Relaxed structures: Fm-3m ZrB12(110) on Pna21 MgSiN2(010)

2 cells of ZrB12(110) on 3 of MgSiN2(010), with [1-10] along [100]; the film is strained by +1.0% and +0.7% in the plane and −0.1% along its normal. The learned potential PET-MAD placed the film on the substrate, for up to three pairs of terminations. DFT then relaxed up to 6 Å on each side of the interface, with the rest of the substrate held and the rest of the film rigid, and the same atoms of each slab alone.

The interface (96 B, 36 Mg, 72 N, 36 Si and 8 Zr atoms), relaxed in r2SCAN+rVV10:
248
Lattice="0 5.2609 0 -14.9217 0 0 0 0 43.2" pbc="T T F"
N -12.028 2.103 7.295
N -7.054 2.103 7.295
N -2.08 2.103 7.295
Mg -10.006 2.171 7.452
Mg -5.032 2.171 7.452
Mg -0.058 2.171 7.452
N -14.2 0.272 7.691
N -9.226 0.272 7.691
N -4.252 0.272 7.691
Si -12.575 0.647 7.788
Si -7.601 0.647 7.788
Si -2.627 0.647 7.788
N -11.72 4.99 8.918
N -6.746 4.99 8.918
N -1.772 4.99 8.918
Mg -12.447 3.116 9.029
Mg -7.473 3.116 9.029
Mg -2.499 3.116 9.029
Si -9.989 4.886 9.09
Si -5.016 4.886 9.09
Si -0.042 4.886 9.09
N -14.544 3.203 9.272
N -9.571 3.203 9.272
N -4.597 3.203 9.272
N -14.539 0.575 10.511
N -9.565 0.575 10.511
N -4.591 0.575 10.511
Si -10.015 2.266 10.688
Si -5.042 2.266 10.688
Si -0.068 2.266 10.688
Mg -12.431 0.452 10.753
Mg -7.457 0.452 10.753
Mg -2.483 0.452 10.753
N -11.742 2.385 10.882
N -6.768 2.385 10.882
N -1.794 2.385 10.882
N -14.225 2.888 12.116
N -9.251 2.888 12.116
N -4.277 2.888 12.116
Si -12.499 3 12.311
Si -7.525 3 12.311
Si -2.551 3 12.311
Mg -9.95 4.82 12.294
Mg -4.976 4.82 12.294
Mg -0.003 4.82 12.294
N -12.052 4.688 12.503
N -7.078 4.688 12.503
N -2.104 4.688 12.503
N -12.052 2.057 13.723
N -7.078 2.057 13.723
N -2.104 2.057 13.723
Si -12.499 0.37 13.916
Si -7.525 0.37 13.916
Si -2.551 0.37 13.916
Mg -9.95 2.189 13.933
Mg -4.976 2.189 13.933
Mg -0.003 2.189 13.933
N -14.228 0.257 14.108
N -9.254 0.257 14.108
N -4.28 0.257 14.108
N -11.741 5.004 15.341
N -6.767 5.004 15.341
N -1.793 5.004 15.341
Mg -12.437 3.072 15.517
Mg -7.463 3.072 15.517
Mg -2.489 3.072 15.517
Si -10.012 4.891 15.533
Si -5.038 4.891 15.533
Si -0.065 4.891 15.533
N -14.539 3.204 15.726
N -9.565 3.204 15.726
N -4.591 3.204 15.726
N -14.539 0.573 16.946
N -9.565 0.573 16.946
N -4.591 0.573 16.946
Si -10.012 2.261 17.139
Si -5.038 2.261 17.139
Si -0.065 2.261 17.139
Mg -12.437 0.441 17.156
Mg -7.463 0.441 17.156
Mg -2.489 0.441 17.156
N -11.741 2.373 17.331
N -6.767 2.373 17.331
N -1.793 2.373 17.331
N -14.228 2.888 18.564
N -9.254 2.888 18.564
N -4.28 2.888 18.564
Mg -9.95 4.82 18.739
Mg -4.976 4.82 18.739
Mg -0.003 4.82 18.739
Si -12.499 3 18.756
Si -7.525 3 18.756
Si -2.551 3 18.756
N -12.052 4.688 18.949
N -7.078 4.688 18.949
N -2.104 4.688 18.949
N -12.052 2.057 20.169
N -7.078 2.057 20.169
N -2.104 2.057 20.169
Si -12.501 0.367 20.353
Si -7.521 0.375 20.356
Si -2.542 0.368 20.363
Mg -14.914 2.187 20.417
Mg -9.949 2.193 20.396
Mg -4.969 2.206 20.401
N -14.227 0.233 20.567
N -9.247 0.255 20.562
N -4.272 0.268 20.565
N -11.732 4.995 21.752
N -6.757 5.016 21.771
N -1.782 4.997 21.781
Mg -12.45 3.096 21.946
Mg -7.48 3.109 21.924
Mg -2.478 3.078 21.96
Si -10.02 4.9 21.99
Si -5.036 4.923 21.995
Si -0.06 4.885 22.016
N -9.554 3.222 22.217
N -4.569 3.243 22.215
N -14.512 3.207 22.287
N -14.502 0.564 23.39
N -9.61 0.596 23.395
N -4.611 0.629 23.411
Mg -12.438 0.493 23.509
Mg -7.546 0.487 23.522
Mg -2.51 0.471 23.573
Si -10.062 2.267 23.598
Si -5.08 2.308 23.611
Si -0.052 2.199 23.667
N -1.778 2.333 23.747
N -11.773 2.374 23.718
N -6.811 2.396 23.691
N -4.298 3.023 25.024
N -9.345 2.827 25.108
Si -2.509 3.113 25.079
N -1.89 4.729 25.146
Mg -5.226 4.898 25.126
N -14.187 2.647 25.248
Si -12.4 3.047 25.169
Si -7.545 2.974 25.152
N -7.295 4.696 25.234
N -12.13 4.76 25.167
Mg -14.668 4.811 25.254
Mg -9.909 4.927 25.294
B -7.559 0.142 26.552
B -9.871 2.693 26.607
B -1.824 4.884 26.587
B -7.009 1.907 26.721
B -14.436 2.004 26.728
B -4.268 3.012 26.715
B -12.111 4.884 26.669
B -11.585 2.81 26.941
B -2.407 2.786 26.982
B -4.663 4.699 27.321
B -5.996 0.443 27.422
B -13.439 0.458 27.415
B -0.521 0.469 27.358
B -8.565 1.973 27.587
B -5.608 2.295 27.611
B -3.152 4.234 27.585
B -10.604 4.289 27.558
B -8.891 5.185 27.596
B -1.014 2.138 27.724
B -13.017 2.171 27.775
B -7.14 2.941 28.233
B -7.269 4.67 28.202
B -14.494 3.106 28.267
B -14.485 4.816 28.447
Zr -10.741 1.338 28.695
Zr -3.469 1.306 28.678
B -13.22 0.567 29.235
B -0.887 0.57 29.181
B -8.398 0.373 29.305
B -5.951 0.376 29.3
B -8.388 2.185 29.338
B -5.821 2.189 29.329
B -10.797 4.009 29.282
B -3.363 3.994 29.32
B -0.753 2.317 29.431
B -13.362 2.318 29.454
B -12.038 4.932 30.137
B -2.096 4.941 30.099
B -14.526 1.29 30.24
B -7.132 1.366 30.216
B -9.566 3.066 30.181
B -4.64 3.057 30.189
B -12.108 3.157 30.221
B -2.012 3.156 30.228
B -4.71 4.835 30.189
B -9.536 4.83 30.254
B -3.365 0.497 31.034
B -10.816 0.504 31.087
B -10.826 2.203 31.072
B -3.349 2.206 31.05
Zr -7.102 3.964 31.152
Zr -14.542 3.966 31.251
B -14.55 1.365 31.934
B -7.089 1.365 31.934
B -12.081 3.079 31.984
B -9.561 3.079 31.982
B -4.62 3.079 31.984
B -2.1 3.079 31.982
B -12.055 4.857 31.982
B -9.585 4.856 31.982
B -4.594 4.857 31.982
B -2.124 4.856 31.982
B -13.246 0.485 32.775
B -8.391 0.485 32.774
B -5.785 0.485 32.775
B -0.93 0.485 32.774
B -13.268 2.246 32.847
B -8.369 2.248 32.843
B -5.808 2.246 32.847
B -0.909 2.248 32.843
B -10.82 3.913 32.916
B -3.359 3.913 32.916
Zr -10.816 1.302 33.447
Zr -3.355 1.302 33.447
B -14.551 3.209 33.604
B -7.09 3.209 33.604
B -14.549 4.927 33.634
B -7.088 4.927 33.634
B -13.212 0.555 34.535
B -8.426 0.552 34.536
B -5.751 0.555 34.535
B -0.965 0.552 34.536
B -10.821 3.746 34.649
B -3.36 3.746 34.649
B -13.484 2.348 34.695
B -8.156 2.347 34.693
B -6.023 2.348 34.695
B -0.696 2.347 34.693
B -14.551 1.187 35.397
B -7.09 1.187 35.397
B -12.077 4.919 35.484
B -9.564 4.92 35.484
B -4.616 4.919 35.484
B -2.103 4.92 35.484
B -12.255 3.252 35.553
B -9.387 3.25 35.553
B -4.795 3.252 35.553
B -1.926 3.25 35.553
B -10.822 2.357 35.873
B -3.361 2.357 35.873
Zr -14.553 4.182 35.916
Zr -7.092 4.182 35.916
B -10.822 0.694 35.958
B -3.362 0.694 35.958

The strained slab of Fm-3m ZrB12(110) alone (96 B and 8 Zr atoms), relaxed in r2SCAN+rVV10:
104
Lattice="0 5.2609 0 -14.9217 0 0 0 0 22.4" pbc="T T F"
B -11.654 5.03 6.575
B -9.935 5.03 6.575
B -4.194 5.03 6.575
B -2.474 5.03 6.575
B -12.237 3.474 6.665
B -9.353 3.474 6.665
B -4.776 3.474 6.665
B -1.892 3.474 6.665
B -14.525 1.1 6.76
B -7.064 1.1 6.76
B -13.434 2.424 7.139
B -8.156 2.424 7.139
B -5.973 2.424 7.139
B -0.695 2.424 7.139
B -13.025 0.605 7.297
B -8.564 0.605 7.296
B -5.564 0.605 7.297
B -1.104 0.605 7.296
B -10.795 3.769 7.496
B -3.334 3.769 7.496
B -14.525 5.054 7.973
B -7.064 5.054 7.973
B -14.525 3.352 8.115
B -7.064 3.352 8.115
Zr -10.795 1.503 8.331
Zr -3.334 1.504 8.331
B -13.219 0.598 9.077
B -8.37 0.598 9.077
B -5.758 0.598 9.077
B -0.909 0.598 9.077
B -13.364 2.398 9.076
B -8.225 2.398 9.076
B -5.903 2.398 9.076
B -0.764 2.398 9.076
B -10.795 3.906 9.17
B -3.334 3.906 9.17
B -12.027 4.972 9.926
B -9.562 4.972 9.926
B -4.566 4.972 9.926
B -2.101 4.972 9.926
B -14.525 1.364 9.956
B -7.064 1.364 9.956
B -12.169 3.205 9.984
B -9.42 3.204 9.983
B -4.709 3.205 9.984
B -1.96 3.204 9.983
B -10.795 2.348 10.749
B -3.334 2.348 10.749
B -10.795 0.632 10.794
B -3.334 0.632 10.794
Zr -14.527 4.146 10.974
Zr -7.066 4.146 10.974
B -14.524 1.481 11.691
B -7.063 1.481 11.691
B -12.056 3.194 11.741
B -9.535 3.194 11.739
B -4.595 3.194 11.741
B -2.075 3.194 11.739
B -12.029 4.972 11.739
B -9.559 4.972 11.738
B -4.568 4.972 11.739
B -2.099 4.972 11.738
B -13.221 0.601 12.531
B -8.366 0.6 12.531
B -5.76 0.601 12.531
B -0.905 0.6 12.531
B -13.243 2.362 12.604
B -8.344 2.363 12.6
B -5.782 2.362 12.604
B -0.883 2.363 12.6
B -10.795 4.029 12.672
B -3.334 4.029 12.672
Zr -10.791 1.417 13.203
Zr -3.33 1.417 13.203
B -14.526 3.325 13.361
B -7.065 3.325 13.361
B -14.524 5.043 13.391
B -7.063 5.043 13.391
B -13.186 0.67 14.292
B -8.401 0.668 14.292
B -5.726 0.67 14.292
B -0.94 0.668 14.292
B -8.131 2.462 14.45
B -0.67 2.462 14.45
B -10.796 3.862 14.405
B -3.335 3.862 14.405
B -13.458 2.463 14.451
B -5.998 2.463 14.451
B -14.525 1.302 15.154
B -7.065 1.302 15.154
B -12.051 5.034 15.241
B -9.538 5.035 15.241
B -4.59 5.034 15.241
B -2.078 5.035 15.241
B -12.23 3.367 15.31
B -9.362 3.366 15.31
B -4.769 3.367 15.31
B -1.901 3.366 15.31
B -10.796 2.473 15.629
B -3.336 2.473 15.629
B -10.797 0.809 15.715
B -3.336 0.809 15.715
Zr -14.528 4.297 15.672
Zr -7.067 4.297 15.672

The interface (96 B, 36 Mg, 72 N, 36 Si and 8 Zr atoms), relaxed in r2SCAN+rVV10:
248
Lattice="0 5.2609 0 -14.9217 0 0 0 0 43.2" pbc="T T F"
N -14.253 2.891 7.238
N -9.279 2.891 7.238
N -4.306 2.891 7.238
Mg -9.999 4.757 7.393
Mg -5.025 4.757 7.393
Mg -0.051 4.757 7.393
Si -12.716 3.144 7.718
Si -7.742 3.144 7.718
Si -2.768 3.144 7.718
N -12.012 4.677 7.66
N -7.038 4.677 7.66
N -2.064 4.677 7.66
N -12.038 2.048 8.842
N -7.064 2.048 8.842
N -2.09 2.048 8.842
Si -12.505 0.367 9.027
Si -7.532 0.367 9.027
Si -2.558 0.367 9.027
Mg -9.982 2.175 9.01
Mg -5.009 2.175 9.01
Mg -0.035 2.175 9.01
N -14.232 0.256 9.213
N -9.258 0.256 9.213
N -4.284 0.256 9.213
N -11.746 5.019 10.466
N -6.772 5.019 10.466
N -1.798 5.019 10.466
Si -10.015 4.893 10.645
Si -5.041 4.893 10.645
Si -0.067 4.893 10.645
Mg -12.438 3.079 10.665
Mg -7.464 3.079 10.665
Mg -2.49 3.079 10.665
N -14.549 3.203 10.839
N -9.575 3.203 10.839
N -4.601 3.203 10.839
N -14.541 0.576 12.058
N -9.567 0.576 12.058
N -4.593 0.576 12.058
Mg -12.437 0.441 12.273
Mg -7.463 0.441 12.273
Mg -2.489 0.441 12.273
Si -10.012 2.261 12.256
Si -5.038 2.261 12.256
Si -0.065 2.261 12.256
N -11.741 2.373 12.448
N -6.767 2.373 12.448
N -1.793 2.373 12.448
N -14.228 2.888 13.681
N -9.254 2.888 13.681
N -4.28 2.888 13.681
Si -12.499 3 13.873
Si -7.525 3 13.873
Si -2.551 3 13.873
Mg -9.95 4.82 13.856
Mg -4.976 4.82 13.856
Mg -0.003 4.82 13.856
N -12.052 4.688 14.066
N -7.078 4.688 14.066
N -2.104 4.688 14.066
N -12.052 2.057 15.286
N -7.078 2.057 15.286
N -2.104 2.057 15.286
Si -12.499 0.37 15.479
Si -7.525 0.37 15.479
Si -2.551 0.37 15.479
Mg -9.95 2.189 15.495
Mg -4.976 2.189 15.495
Mg -0.003 2.189 15.495
N -14.228 0.257 15.671
N -9.254 0.257 15.671
N -4.28 0.257 15.671
N -11.741 5.004 16.903
N -6.767 5.004 16.903
N -1.793 5.004 16.903
Mg -12.437 3.072 17.079
Mg -7.463 3.072 17.079
Mg -2.489 3.072 17.079
Si -10.012 4.891 17.096
Si -5.038 4.891 17.096
Si -0.065 4.891 17.096
N -14.539 3.204 17.288
N -9.565 3.204 17.288
N -4.591 3.204 17.288
N -14.539 0.573 18.508
N -9.565 0.573 18.508
N -4.591 0.573 18.508
Mg -12.437 0.441 18.718
Mg -7.463 0.441 18.718
Mg -2.489 0.441 18.718
Si -10.012 2.261 18.701
Si -5.038 2.261 18.701
Si -0.065 2.261 18.701
N -11.741 2.373 18.893
N -6.767 2.373 18.893
N -1.793 2.373 18.893
N -14.228 2.888 20.126
N -9.254 2.888 20.126
N -4.28 2.888 20.126
Si -12.494 2.992 20.326
Si -7.527 2.999 20.331
Si -2.554 3.005 20.308
Mg -9.94 4.817 20.317
Mg -4.981 4.819 20.299
Mg -0.013 4.815 20.281
N -12.026 4.674 20.512
N -7.081 4.691 20.544
N -2.128 4.695 20.482
N -12.033 2.043 21.738
N -2.114 2.061 21.712
N -7.094 2.067 21.763
Si -12.487 0.354 21.918
Si -2.571 0.381 21.887
Mg -9.943 2.161 21.943
Mg -4.988 2.19 21.933
Mg -0.004 2.204 21.936
N -14.217 0.28 22.041
Si -7.521 0.371 21.968
N -4.3 0.268 22.124
N -9.248 0.223 22.173
N -1.818 4.991 23.267
N -11.736 4.957 23.366
N -6.745 5.035 23.41
Mg -2.474 3.078 23.503
Si -5.023 4.863 23.539
Si -0.089 4.968 23.466
Mg -12.486 3.03 23.557
Mg -7.457 3.095 23.602
Si -10.011 4.809 23.579
N -4.555 3.197 23.722
N -14.561 3.302 23.669
N -9.545 3.137 23.756
N -14.66 0.729 24.788
N -9.461 0.469 24.982
N -4.528 0.543 24.962
Mg -12.713 0.389 25.078
Mg -2.29 0.439 25.081
Si -10.065 2.164 25.092
Si -0.095 2.393 25.098
Si -4.964 2.296 25.152
Mg -7.299 0.524 25.279
N -11.781 2.195 25.264
N -1.842 2.447 25.308
N -6.686 2.501 25.417
B -9.291 0.337 26.537
B -4.671 0.355 26.499
B -2.262 2.323 26.739
B -11.703 2.11 26.791
B -6.895 3.135 26.779
B -14.422 3.216 26.858
B -9.663 2.196 27.007
B -4.141 2.308 26.96
B -12.056 0.303 27.34
B -7.936 4.679 27.341
B -5.933 4.702 27.34
B -1.781 0.388 27.36
B -3.288 0.904 27.512
B -13.418 4.635 27.453
B -0.464 4.678 27.5
B -10.586 0.881 27.649
B -12.97 2.869 27.743
B -8.347 2.968 27.794
B -5.464 3.041 27.85
B -0.93 2.952 27.816
B -6.909 2.032 28.346
B -14.403 2.054 28.408
B -14.387 0.339 28.547
B -6.922 0.319 28.458
Zr -10.711 3.713 28.725
Zr -3.154 3.671 28.774
B -8.226 4.538 29.194
B -5.602 4.52 29.183
B -3.18 1.059 29.302
B -10.636 1.068 29.365
B -13.096 2.853 29.45
B -13.107 4.619 29.351
B -0.74 4.581 29.352
B -8.079 2.804 29.492
B -5.758 2.799 29.513
B -0.73 2.829 29.498
B -4.423 0.127 30.149
B -9.388 0.136 30.169
B -1.925 0.172 30.238
B -1.945 1.948 30.25
B -11.9 1.968 30.245
B -11.927 0.194 30.252
B -9.319 1.917 30.271
B -4.5 1.907 30.261
B -14.377 3.715 30.301
B -6.917 3.874 30.27
B -3.2 2.846 31.114
B -10.635 2.853 31.102
B -3.2 4.546 31.137
B -10.638 4.557 31.116
Zr -14.364 1.151 31.179
Zr -6.923 1.2 31.295
B -11.909 0.203 32.03
B -9.389 0.203 32.028
B -4.448 0.203 32.03
B -1.928 0.203 32.028
B -11.883 1.981 32.028
B -9.413 1.98 32.027
B -4.422 1.981 32.028
B -1.952 1.98 32.027
B -14.378 3.75 31.98
B -6.917 3.75 31.98
B -13.075 2.87 32.821
B -8.219 2.87 32.82
B -5.614 2.87 32.821
B -0.759 2.87 32.82
B -13.097 4.631 32.893
B -8.198 4.633 32.889
B -5.636 4.631 32.893
B -0.737 4.633 32.889
B -10.648 1.038 32.961
B -3.188 1.038 32.961
Zr -10.644 3.687 33.492
Zr -3.183 3.687 33.492
B -14.379 0.334 33.65
B -6.918 0.334 33.65
B -14.377 2.051 33.68
B -6.917 2.051 33.68
B -13.04 2.94 34.581
B -8.254 2.937 34.581
B -5.579 2.94 34.581
B -0.794 2.937 34.581
B -10.65 0.87 34.694
B -3.189 0.87 34.694
B -13.312 4.733 34.74
B -7.985 4.732 34.739
B -5.851 4.733 34.74
B -0.524 4.732 34.739
B -14.379 3.572 35.443
B -6.918 3.572 35.443
B -11.905 2.043 35.53
B -9.392 2.044 35.53
B -4.444 2.043 35.53
B -1.931 2.044 35.53
B -12.084 0.376 35.599
B -9.216 0.374 35.599
B -4.623 0.376 35.599
B -1.755 0.374 35.599
B -10.65 4.742 35.918
B -3.189 4.742 35.918
Zr -14.381 1.306 35.962
Zr -6.92 1.306 35.962
B -10.651 3.079 36.004
B -3.19 3.079 36.004

The interface (96 B, 36 Mg, 72 N, 36 Si and 8 Zr atoms), relaxed in r2SCAN+rVV10:
248
Lattice="0 5.2609 0 -14.9217 0 0 0 0 43.2" pbc="T T F"
N -14.253 2.891 7.05
N -9.279 2.891 7.05
N -4.306 2.891 7.05
Mg -9.999 4.757 7.205
Mg -5.025 4.757 7.205
Mg -0.051 4.757 7.205
Si -12.716 3.144 7.529
Si -7.742 3.144 7.529
Si -2.768 3.144 7.529
N -12.012 4.677 7.471
N -7.038 4.677 7.471
N -2.064 4.677 7.471
N -12.038 2.048 8.653
N -7.064 2.048 8.653
N -2.09 2.048 8.653
Si -12.505 0.367 8.838
Si -7.532 0.367 8.838
Si -2.558 0.367 8.838
Mg -9.982 2.175 8.822
Mg -5.009 2.175 8.822
Mg -0.035 2.175 8.822
N -14.232 0.256 9.024
N -9.258 0.256 9.024
N -4.284 0.256 9.024
N -11.746 5.019 10.277
N -6.772 5.019 10.277
N -1.798 5.019 10.277
Mg -12.438 3.079 10.476
Mg -7.464 3.079 10.476
Mg -2.49 3.079 10.476
Si -10.015 4.893 10.457
Si -5.041 4.893 10.457
Si -0.067 4.893 10.457
N -14.549 3.203 10.651
N -9.575 3.203 10.651
N -4.601 3.203 10.651
N -14.541 0.576 11.87
N -9.567 0.576 11.87
N -4.593 0.576 11.87
Mg -12.437 0.441 12.084
Mg -7.463 0.441 12.084
Mg -2.489 0.441 12.084
Si -10.012 2.261 12.067
Si -5.038 2.261 12.067
Si -0.065 2.261 12.067
N -11.741 2.373 12.26
N -6.767 2.373 12.26
N -1.793 2.373 12.26
N -14.228 2.888 13.492
N -9.254 2.888 13.492
N -4.28 2.888 13.492
Si -12.499 3 13.685
Si -7.525 3 13.685
Si -2.551 3 13.685
Mg -9.95 4.82 13.668
Mg -4.976 4.82 13.668
Mg -0.003 4.82 13.668
N -12.052 4.688 13.877
N -7.078 4.688 13.877
N -2.104 4.688 13.877
N -12.052 2.057 15.097
N -7.078 2.057 15.097
N -2.104 2.057 15.097
Si -12.499 0.37 15.29
Si -7.525 0.37 15.29
Si -2.551 0.37 15.29
Mg -9.95 2.189 15.307
Mg -4.976 2.189 15.307
Mg -0.003 2.189 15.307
N -14.228 0.257 15.482
N -9.254 0.257 15.482
N -4.28 0.257 15.482
N -11.741 5.004 16.715
N -6.767 5.004 16.715
N -1.793 5.004 16.715
Mg -12.437 3.072 16.89
Mg -7.463 3.072 16.89
Mg -2.489 3.072 16.89
Si -10.012 4.891 16.907
Si -5.038 4.891 16.907
Si -0.065 4.891 16.907
N -14.539 3.204 17.1
N -9.565 3.204 17.1
N -4.591 3.204 17.1
N -14.539 0.573 18.32
N -9.565 0.573 18.32
N -4.591 0.573 18.32
Mg -12.437 0.441 18.53
Mg -7.463 0.441 18.53
Mg -2.489 0.441 18.53
Si -10.012 2.261 18.513
Si -5.038 2.261 18.513
Si -0.065 2.261 18.513
N -11.741 2.373 18.705
N -6.767 2.373 18.705
N -1.793 2.373 18.705
N -14.228 2.888 19.938
N -9.254 2.888 19.938
N -4.28 2.888 19.938
Si -12.501 3.026 20.113
Si -7.522 3.001 20.138
Si -2.551 2.971 20.132
Mg -4.981 4.801 20.128
Mg -0.004 4.808 20.126
Mg -9.921 4.856 20.138
N -12.054 4.716 20.313
N -7.095 4.698 20.33
N -2.096 4.652 20.337
N -2.096 1.989 21.514
N -12.078 2.107 21.531
N -7.044 2.072 21.546
Si -12.501 0.418 21.715
Mg -4.961 2.104 21.731
Mg -0.005 2.136 21.735
Si -2.529 0.31 21.762
Si -7.503 0.395 21.753
Mg -9.974 2.286 21.783
N -14.219 0.213 21.979
N -4.254 0.172 21.99
N -9.236 0.388 21.955
N -11.735 5.102 23.12
N -1.752 4.942 23.187
N -6.747 4.994 23.168
Mg -2.418 2.97 23.305
Mg -12.506 3.212 23.259
Si -10.029 5.03 23.347
Mg -7.485 3.103 23.367
Si -5.042 4.704 23.354
Si -0.035 4.797 23.404
N -4.496 3.028 23.501
N -14.605 3.089 23.544
N -9.533 3.384 23.52
N -9.735 0.834 24.798
N -4.593 0.243 24.874
N -14.403 0.429 24.895
Mg -12.239 0.753 24.866
Si -4.953 2.022 24.876
Mg -2.502 0.152 25.027
Mg -7.658 0.538 25.009
Si -0.105 2.187 25.025
N -6.647 2.295 25.025
N -11.804 2.683 25.031
N -1.851 2.138 25.064
Si -10.047 2.658 25.055
B -6.341 3.082 26.231
B -12.457 3.356 26.17
B -5.053 4.7 26.19
B -13.867 4.929 26.183
B -10.179 0.464 26.251
B -2.581 2.105 26.326
B -4.221 2.974 26.533
B -14.247 3.234 26.499
B -6.867 4.617 26.682
B -11.675 4.889 26.741
B -13.031 0.638 27.389
B -5.703 0.433 27.47
B -5.542 2.128 27.527
B -13.112 2.341 27.482
Zr -9.211 3.972 27.488
Zr -1.977 3.878 27.708
B -9.517 1.185 27.872
B -2.035 1.342 27.913
B -6.947 3.158 27.948
B -11.715 3.369 27.887
B -14.39 4.819 28.002
B -4.351 4.745 28.098
B -14.484 3.092 28.221
B -4.288 3.025 28.284
B -6.933 4.845 28.349
B -11.964 5.002 28.4
B -0.712 0.419 28.839
B -8.259 2.224 28.768
B -10.541 2.336 28.768
B -3.166 0.372 28.935
B -8.194 0.456 29.014
B -0.748 2.186 28.992
B -13.103 3.792 28.986
B -5.645 3.82 29.031
B -10.749 0.6 29.142
B -3.136 2.154 29.086
B -9.396 3.138 29.857
B -9.432 4.835 29.898
B -1.934 4.77 29.908
Zr -5.547 1.199 29.954
Zr -13.291 1.311 29.988
B -1.929 3.061 29.989
B -10.701 2.149 30.645
B -0.654 0.395 30.71
B -8.12 2.176 30.651
B -13.103 3.877 30.686
B -5.636 3.877 30.706
B -10.654 0.401 30.835
B -8.13 0.413 30.76
B -3.218 0.402 30.752
B -3.203 2.166 30.822
B -0.66 2.165 30.775
B -14.374 3.02 31.547
B -6.914 3.02 31.547
B -9.401 1.277 31.612
B -1.94 1.277 31.612
B -11.828 3.034 31.644
B -4.367 3.034 31.644
B -14.387 4.801 31.56
B -11.854 4.798 31.612
B -6.926 4.801 31.56
B -4.393 4.798 31.612
B -13.132 0.443 32.423
B -5.671 0.443 32.423
Zr -9.3 3.949 32.42
Zr -1.839 3.949 32.42
B -13.107 2.145 32.476
B -5.646 2.145 32.476
B -9.453 1.246 33.267
B -1.992 1.246 33.267
B -14.404 3.041 33.299
B -6.943 3.041 33.299
B -14.372 4.837 33.323
B -6.912 4.837 33.323
B -11.971 4.83 33.443
B -4.51 4.83 33.443
B -11.867 3.019 33.506
B -4.406 3.019 33.506
B -8.107 0.483 34.065
B -0.647 0.483 34.065
B -8.185 2.229 34.129
B -0.725 2.229 34.129
B -10.798 0.479 34.225
B -3.338 0.479 34.225
B -10.553 2.194 34.358
B -3.092 2.194 34.358
B -13.209 3.879 34.362
B -5.748 3.879 34.362
Zr -13.299 1.279 34.749
Zr -5.838 1.279 34.749
B -9.383 4.958 34.979
B -1.922 4.958 34.979
B -9.264 3.346 35.085
B -1.804 3.346 35.085
B -8.436 0.901 35.733
B -0.975 0.901 35.733
B -14.05 3.382 35.687
B -6.59 3.382 35.687
B -10.374 0.855 35.803
B -2.913 0.855 35.803
B -7.947 2.498 35.956
B -0.486 2.498 35.956
B -9.652 2.188 36.188
B -2.191 2.188 36.188

The strained slab of Fm-3m ZrB12(110) alone (96 B and 8 Zr atoms), relaxed in r2SCAN+rVV10:
104
Lattice="0 5.2609 0 -14.9217 0 0 0 0 24" pbc="T T F"
B -2.92 2.097 6.859
B -14.861 2.622 7.145
B -5.976 3.178 7.132
B -1.421 1.8 7.217
B -4.398 2.629 7.209
B -11.507 2.667 7.182
B -12.115 4.16 7.3
B -14.159 4.069 7.368
B -7.089 4.266 7.431
B -10.247 1.729 7.632
B -13.182 2.097 7.555
B -13.141 0.196 7.673
B -5.524 1.939 8.299
B -5.577 0.242 8.367
Zr -1.787 3.907 8.402
Zr -9.347 3.969 8.387
B -9.385 1.332 8.907
B -1.783 1.32 8.872
B -6.857 3.032 8.875
B -4.217 4.67 8.866
B -14.224 3.004 8.998
B -11.972 3 8.961
B -4.215 2.968 8.992
B -14.176 4.819 9.018
B -12.032 4.839 8.997
B -7.014 4.774 9.011
B -3.028 0.333 9.715
B -10.723 0.382 9.795
B -8.187 0.405 9.833
B -0.539 0.398 9.802
B -10.721 2.174 9.83
B -8.101 2.221 9.779
B -5.583 4.006 9.82
B -3.1 2.107 9.895
B -0.547 2.174 9.86
B -13.072 3.857 9.979
B -9.395 3.082 10.698
B -1.836 3.061 10.749
B -9.435 4.788 10.722
B -1.835 4.77 10.729
Zr -5.786 1.336 10.8
Zr -13.105 1.27 10.896
B -3.173 0.432 11.523
B -5.6 3.954 11.527
B -10.656 0.423 11.621
B -8.125 0.406 11.599
B -0.61 0.409 11.604
B -10.633 2.206 11.643
B -8.097 2.209 11.575
B -3.134 2.215 11.645
B -0.597 2.184 11.629
B -13.056 3.909 11.612
B -14.332 3.049 12.407
B -6.871 3.049 12.407
B -14.344 4.83 12.419
B -6.883 4.83 12.419
B -9.358 1.306 12.472
B -1.897 1.306 12.472
B -11.785 3.063 12.503
B -4.324 3.063 12.503
B -11.811 4.827 12.471
B -4.35 4.827 12.471
B -13.089 0.473 13.283
B -5.628 0.473 13.283
B -13.064 2.174 13.336
B -5.603 2.174 13.336
Zr -9.257 3.979 13.279
Zr -1.796 3.979 13.279
B -9.409 1.275 14.126
B -1.949 1.275 14.126
B -14.361 3.071 14.159
B -6.9 3.071 14.159
B -14.329 4.867 14.183
B -6.869 4.867 14.183
B -11.928 4.859 14.303
B -4.467 4.859 14.303
B -11.824 3.048 14.366
B -4.363 3.048 14.366
B -8.065 0.512 14.924
B -0.604 0.512 14.924
B -8.142 2.259 14.989
B -0.681 2.259 14.989
B -10.755 0.508 15.085
B -3.295 0.508 15.085
B -10.509 2.223 15.217
B -3.049 2.223 15.217
B -13.166 3.908 15.221
B -5.705 3.908 15.221
Zr -13.256 1.308 15.608
Zr -5.795 1.308 15.608
B -9.34 4.987 15.838
B -1.879 4.987 15.838
B -9.222 3.375 15.944
B -1.761 3.375 15.944
B -14.007 3.411 16.547
B -6.546 3.411 16.547
B -8.393 0.93 16.592
B -0.932 0.93 16.592
B -10.331 0.885 16.662
B -2.87 0.885 16.662
B -7.904 2.527 16.815
B -0.443 2.527 16.815
B -9.609 2.217 17.047
B -2.148 2.217 17.047
